Relaxed structures: Fr2TlRhF6

Films of Fr2TlRhF6 with (110) faces were cut to different thicknesses. Each has the bulk's composition, and bare surfaces. Indices refer to the conventional cell of the ordered crystal (Fm-3m). The in-plane lattice was held at the bulk's, and all atoms relaxed.

Fr2TlRhF6 (Fm-3m), relaxed in r2SCAN+SOC:
{"group": "Fm-3m", "cell": {"a": 9.302}, "sites": [["F", "24e", 0, 0, 0.2854], ["Fr", "8c", 0.25, 0.25, 0.25], ["Rh", "4b", 0, 0, 0.5], ["Tl", "4a", 0, 0, 0]]}

The (110) surface of Fr2TlRhF6 (Fm-3m), 6.5 Å film, relaxed in HSE06:
20
Lattice="6.6458 0 0 0 9.3985 0 0 0 19.0768" pbc="T T F"
F 1.912 0 6.984
F 4.733 0 6.984
Tl 3.323 4.699 7.715
Fr 0 2.125 7.771
Fr 0 7.273 7.771
Rh 3.323 0 8.324
F 3.323 1.999 8.323
F 3.323 7.4 8.323
F 1.458 4.699 9.331
F 5.188 4.699 9.331
F 1.865 0 9.745
F 4.781 0 9.745
F 0 2.701 10.754
Rh 0 4.699 10.753
F 0 6.698 10.754
Fr 3.323 2.574 11.306
Fr 3.323 6.825 11.306
Tl 0 0 11.362
F 1.41 4.699 12.092
F 5.235 4.699 12.092

The (110) surface of Fr2TlRhF6 (Fm-3m), 6.5 Å film, relaxed in PBEsol:
20
Lattice="6.5304 0 0 0 9.2354 0 0 0 19.0768" pbc="T T F"
F 1.856 0 6.955
F 4.675 0 6.955
Tl 3.265 4.618 7.711
Fr 0 2.091 7.84
Fr 0 7.144 7.84
Rh 3.265 0 8.3
F 3.265 2.003 8.291
F 3.265 7.232 8.291
F 1.468 4.618 9.363
F 5.063 4.618 9.363
F 1.798 0 9.713
F 4.733 0 9.713
F 0 2.615 10.786
Rh 0 4.618 10.777
F 0 6.621 10.786
Fr 3.265 2.527 11.236
Fr 3.265 6.709 11.236
Tl 0 0 11.365
F 1.409 4.618 12.122
F 5.121 4.618 12.122

The (110) surface of Fr2TlRhF6 (Fm-3m), 6.5 Å film, relaxed in r2SCAN:
20
Lattice="6.5799 0 0 0 9.3054 0 0 0 19.0768" pbc="T T F"
F 1.881 0 6.946
F 4.699 0 6.946
Tl 3.29 4.653 7.707
Fr 0 2.117 7.822
Fr 0 7.188 7.822
Rh 3.29 0 8.293
F 3.29 2.01 8.286
F 3.29 7.295 8.286
F 1.483 4.653 9.365
F 5.097 4.653 9.365
F 1.807 0 9.712
F 4.773 0 9.712
F 0 2.642 10.791
Rh 0 4.653 10.784
F 0 6.663 10.791
Fr 3.29 2.535 11.254
Fr 3.29 6.77 11.254
Tl 0 0 11.37
F 1.409 4.653 12.131
F 5.171 4.653 12.131

The (110) surface of Fr2TlRhF6 (Fm-3m), 6.5 Å film, relaxed in r2SCAN+SOC:
20
Lattice="6.5773 0 0 0 9.3017 0 0 0 19.0768" pbc="T T F"
F 1.878 0 6.954
F 4.699 0 6.954
Tl 3.289 4.651 7.713
Fr 0 2.124 7.805
Fr 0 7.177 7.805
Rh 3.289 0 8.301
F 3.289 2.01 8.298
F 3.289 7.292 8.298
F 1.484 4.651 9.359
F 5.093 4.651 9.359
F 1.804 0 9.718
F 4.773 0 9.718
F 0 2.641 10.779
Rh 0 4.651 10.776
F 0 6.661 10.779
Fr 3.289 2.526 11.272
Fr 3.289 6.775 11.272
Tl 0 0 11.364
F 1.411 4.651 12.123
F 5.167 4.651 12.123

The (110) surface of Fr2TlRhF6 (Fm-3m), 9.8 Å film, relaxed in HSE06:
30
Lattice="6.6458 0 0 0 9.3985 0 0 0 22.3428" pbc="T T F"
F 1.874 0 6.625
F 4.772 0 6.625
Fr 0 2.058 7.68
Fr 0 7.341 7.68
Rh 3.323 0 7.941
F 3.323 2.004 7.984
Tl 3.323 4.699 8.022
F 3.323 7.394 7.984
F 1.879 0 9.33
F 4.767 0 9.33
F 1.414 4.699 9.751
F 5.232 4.699 9.751
Tl 0 0 11.171
Fr 3.323 2.261 11.171
F 0 2.722 11.171
Rh 0 4.699 11.171
F 0 6.677 11.171
Fr 3.323 7.138 11.171
F 1.414 4.699 12.592
F 5.232 4.699 12.592
F 1.879 0 13.013
F 4.767 0 13.013
Tl 3.323 4.699 14.32
Rh 3.323 0 14.402
F 3.323 2.004 14.359
F 3.323 7.394 14.359
Fr 0 2.058 14.663
Fr 0 7.341 14.663
F 1.874 0 15.718
F 4.772 0 15.718

The (110) surface of Fr2TlRhF6 (Fm-3m), 9.8 Å film, relaxed in PBEsol:
30
Lattice="6.5304 0 0 0 9.2354 0 0 0 22.3428" pbc="T T F"
F 1.813 0 6.667
F 4.718 0 6.667
Fr 0 2.038 7.781
Fr 0 7.198 7.781
Rh 3.265 0 7.982
F 3.265 2.005 8.02
Tl 3.265 4.618 8.042
F 3.265 7.231 8.02
F 1.816 0 9.369
F 4.715 0 9.369
F 1.408 4.618 9.745
F 5.122 4.618 9.745
Tl 0 0 11.171
Fr 3.265 2.225 11.171
F 0 2.635 11.171
Rh 0 4.618 11.171
F 0 6.601 11.171
Fr 3.265 7.011 11.171
F 1.408 4.618 12.597
F 5.122 4.618 12.597
F 1.816 0 12.974
F 4.715 0 12.974
F 3.265 2.005 14.323
Tl 3.265 4.618 14.301
F 3.265 7.231 14.323
Rh 3.265 0 14.361
Fr 0 2.038 14.561
Fr 0 7.198 14.561
F 1.813 0 15.676
F 4.718 0 15.676

The (110) surface of Fr2TlRhF6 (Fm-3m), 9.8 Å film, relaxed in r2SCAN:
30
Lattice="6.5799 0 0 0 9.3054 0 0 0 22.3428" pbc="T T F"
F 1.833 0 6.65
F 4.747 0 6.65
Fr 0 2.07 7.771
Fr 0 7.235 7.771
Rh 3.29 0 7.967
F 3.29 2.015 8.012
Tl 3.29 4.653 8.014
F 3.29 7.29 8.012
F 1.84 0 9.363
F 4.74 0 9.363
F 1.416 4.653 9.741
F 5.164 4.653 9.741
Tl 0 0 11.171
Fr 3.29 2.249 11.171
F 0 2.667 11.171
Rh 0 4.653 11.171
F 0 6.639 11.171
Fr 3.29 7.056 11.171
F 1.416 4.653 12.602
F 5.164 4.653 12.602
F 1.84 0 12.98
F 4.74 0 12.98
F 3.29 2.015 14.331
Tl 3.29 4.653 14.329
F 3.29 7.29 14.331
Rh 3.29 0 14.376
Fr 0 2.07 14.571
Fr 0 7.235 14.571
F 1.833 0 15.693
F 4.747 0 15.693

The (110) surface of Fr2TlRhF6 (Fm-3m), 9.8 Å film, relaxed in r2SCAN+SOC:
30
Lattice="6.5773 0 0 0 9.3017 0 0 0 22.3428" pbc="T T F"
F 1.83 0 6.654
F 4.748 0 6.654
Fr 0 2.073 7.769
Fr 0 7.228 7.769
Rh 3.289 0 7.97
F 3.289 2.015 8.016
Tl 3.289 4.651 8.02
F 3.289 7.287 8.016
F 1.839 0 9.367
F 4.738 0 9.367
F 1.419 4.651 9.74
F 5.159 4.651 9.74
Tl 0 0 11.171
Fr 3.289 2.246 11.171
F 0 2.664 11.171
Rh 0 4.651 11.171
F 0 6.638 11.171
Fr 3.289 7.055 11.171
F 1.419 4.651 12.603
F 5.159 4.651 12.603
F 1.839 0 12.976
F 4.738 0 12.976
F 3.289 2.015 14.326
Tl 3.289 4.651 14.322
F 3.289 7.287 14.326
Rh 3.289 0 14.373
Fr 0 2.073 14.574
Fr 0 7.228 14.574
F 1.83 0 15.689
F 4.748 0 15.689

The (110) surface of Fr2TlRhF6 (Fm-3m), 13.1 Å film, relaxed in HSE06:
40
Lattice="6.6458 0 0 0 9.3985 0 0 0 25.6088" pbc="T T F"
F 1.894 0 6.753
F 4.751 0 6.753
Fr 0 2.086 7.721
Fr 0 7.313 7.721
Tl 3.323 4.699 7.797
Rh 3.323 0 8.08
F 3.323 2.002 8.107
F 3.323 7.396 8.107
F 1.872 0 9.482
F 4.773 0 9.482
F 1.426 4.699 9.46
F 5.22 4.699 9.46
F 0 2.714 10.896
Rh 0 4.699 10.881
F 0 6.685 10.896
Fr 3.323 2.316 11.195
Fr 3.323 7.083 11.195
Tl 0 0 11.268
F 1.386 4.699 12.285
F 5.259 4.699 12.285
F 1.937 0 13.323
F 4.709 0 13.323
Tl 3.323 4.699 14.341
Fr 0 2.384 14.413
Fr 0 7.015 14.413
Rh 3.323 0 14.728
F 3.323 1.985 14.713
F 3.323 7.413 14.713
F 1.897 0 16.148
F 4.749 0 16.148
F 1.45 4.699 16.127
F 5.195 4.699 16.127
F 0 2.697 17.501
Rh 0 4.699 17.528
F 0 6.702 17.501
Tl 0 0 17.812
Fr 3.323 2.613 17.888
Fr 3.323 6.785 17.888
F 1.429 4.699 18.856
F 5.217 4.699 18.856

The (110) surface of Fr2TlRhF6 (Fm-3m), 13.1 Å film, relaxed in PBEsol:
40
Lattice="6.5304 0 0 0 9.2354 0 0 0 25.6088" pbc="T T F"
F 1.836 0 6.805
F 4.695 0 6.805
Fr 0 2.051 7.844
Fr 0 7.184 7.844
Tl 3.265 4.618 7.857
Rh 3.265 0 8.136
F 3.265 2.003 8.159
F 3.265 7.233 8.159
F 1.809 0 9.533
F 4.722 0 9.533
F 1.429 4.618 9.527
F 5.101 4.618 9.527
Rh 0 4.618 10.944
F 0 2.629 10.964
F 0 6.607 10.964
Fr 3.265 2.269 11.21
Fr 3.265 6.966 11.21
Tl 0 0 11.328
F 1.386 4.618 12.355
F 5.145 4.618 12.355
F 1.879 0 13.254
F 4.651 0 13.254
Tl 3.265 4.618 14.281
Fr 0 2.349 14.398
Fr 0 6.887 14.398
F 3.265 1.989 14.645
F 3.265 7.247 14.645
Rh 3.265 0 14.665
F 1.836 0 16.082
F 4.694 0 16.082
F 1.457 4.618 16.076
F 5.074 4.618 16.076
F 0 2.615 17.45
F 0 6.62 17.45
Rh 0 4.618 17.473
Tl 0 0 17.752
Fr 3.265 2.566 17.765
Fr 3.265 6.669 17.765
F 1.43 4.618 18.804
F 5.101 4.618 18.804

The (110) surface of Fr2TlRhF6 (Fm-3m), 13.1 Å film, relaxed in r2SCAN:
40
Lattice="6.5799 0 0 0 9.3054 0 0 0 25.6088" pbc="T T F"
F 1.856 0 6.778
F 4.724 0 6.778
Fr 0 2.084 7.817
Tl 3.29 4.653 7.819
Fr 0 7.222 7.817
Rh 3.29 0 8.11
F 3.29 2.012 8.139
F 3.29 7.293 8.139
F 1.826 0 9.515
F 4.754 0 9.515
F 1.441 4.653 9.503
F 5.139 4.653 9.503
F 0 2.657 10.947
Rh 0 4.653 10.925
F 0 6.648 10.947
Fr 3.29 2.29 11.205
Fr 3.29 7.016 11.205
Tl 0 0 11.307
F 1.384 4.653 12.34
F 5.195 4.653 12.34
F 1.906 0 13.269
F 4.674 0 13.269
Tl 3.29 4.653 14.302
Fr 0 2.363 14.404
Fr 0 6.943 14.404
Rh 3.29 0 14.684
F 3.29 1.996 14.662
F 3.29 7.31 14.662
F 1.849 0 16.106
F 4.731 0 16.106
F 1.464 4.653 16.094
F 5.116 4.653 16.094
F 0 2.64 17.47
Rh 0 4.653 17.499
F 0 6.665 17.47
Tl 0 0 17.79
Fr 3.29 2.569 17.792
Fr 3.29 6.736 17.792
F 1.434 4.653 18.83
F 5.146 4.653 18.83

The (110) surface of Fr2TlRhF6 (Fm-3m), 13.1 Å film, relaxed in r2SCAN+SOC:
40
Lattice="6.5773 0 0 0 9.3017 0 0 0 25.6088" pbc="T T F"
F 1.855 0 6.776
F 4.722 0 6.776
Fr 0 2.088 7.796
Tl 3.289 4.651 7.819
Fr 0 7.214 7.796
Rh 3.289 0 8.109
F 3.289 2.012 8.141
F 3.289 7.29 8.141
F 1.823 0 9.513
F 4.754 0 9.513
F 1.445 4.651 9.494
F 5.133 4.651 9.494
F 0 2.656 10.934
Rh 0 4.651 10.915
F 0 6.646 10.934
Fr 3.289 2.291 11.209
Fr 3.289 7.01 11.209
Tl 0 0 11.296
F 1.386 4.651 12.329
F 5.192 4.651 12.329
F 1.903 0 13.28
F 4.674 0 13.28
Tl 3.289 4.651 14.312
Fr 0 2.359 14.4
Fr 0 6.942 14.4
Rh 3.289 0 14.694
F 3.289 1.995 14.675
F 3.289 7.306 14.675
F 1.844 0 16.115
F 4.733 0 16.115
F 1.465 4.651 16.096
F 5.112 4.651 16.096
F 0 2.639 17.468
Rh 0 4.651 17.5
F 0 6.663 17.468
Tl 0 0 17.79
Fr 3.289 2.563 17.813
Fr 3.289 6.739 17.813
F 1.434 4.651 18.833
F 5.144 4.651 18.833
